Relaxed surfaces of Y4InN3 (P63/mmc)

Miller indices refer to the conventional cell with roughly a = 3.5 Å, c = 27.1 Å. A slab's termination, or an adsorbate's site, needn't be the most stable one. Unless it was free, the lattice is the bulk crystal's, which may come from another functional.

A (0001) slab with In beyond the crystal's formula (In3N6Y8), relaxed in r2SCAN:
17
Lattice="3.4939 0 0 -1.7469 3.0258 0 0 0 42.3399" pbc="T T F"
In 0 2.017 7.67
Y 0 0 10.286
N 1.747 1.009 11.539
Y 0 2.017 13.033
N 0 0 14.42
Y 1.747 1.009 15.772
N 0 2.017 17.298
Y 0 0 18.53
In 1.747 1.009 21.17
Y 0 0 23.81
N 0 2.017 25.042
Y 1.747 1.009 26.568
N 0 0 27.92
Y 0 2.017 29.306
N 1.747 1.009 30.801
Y 0 0 32.054
In 0 2.017 34.67
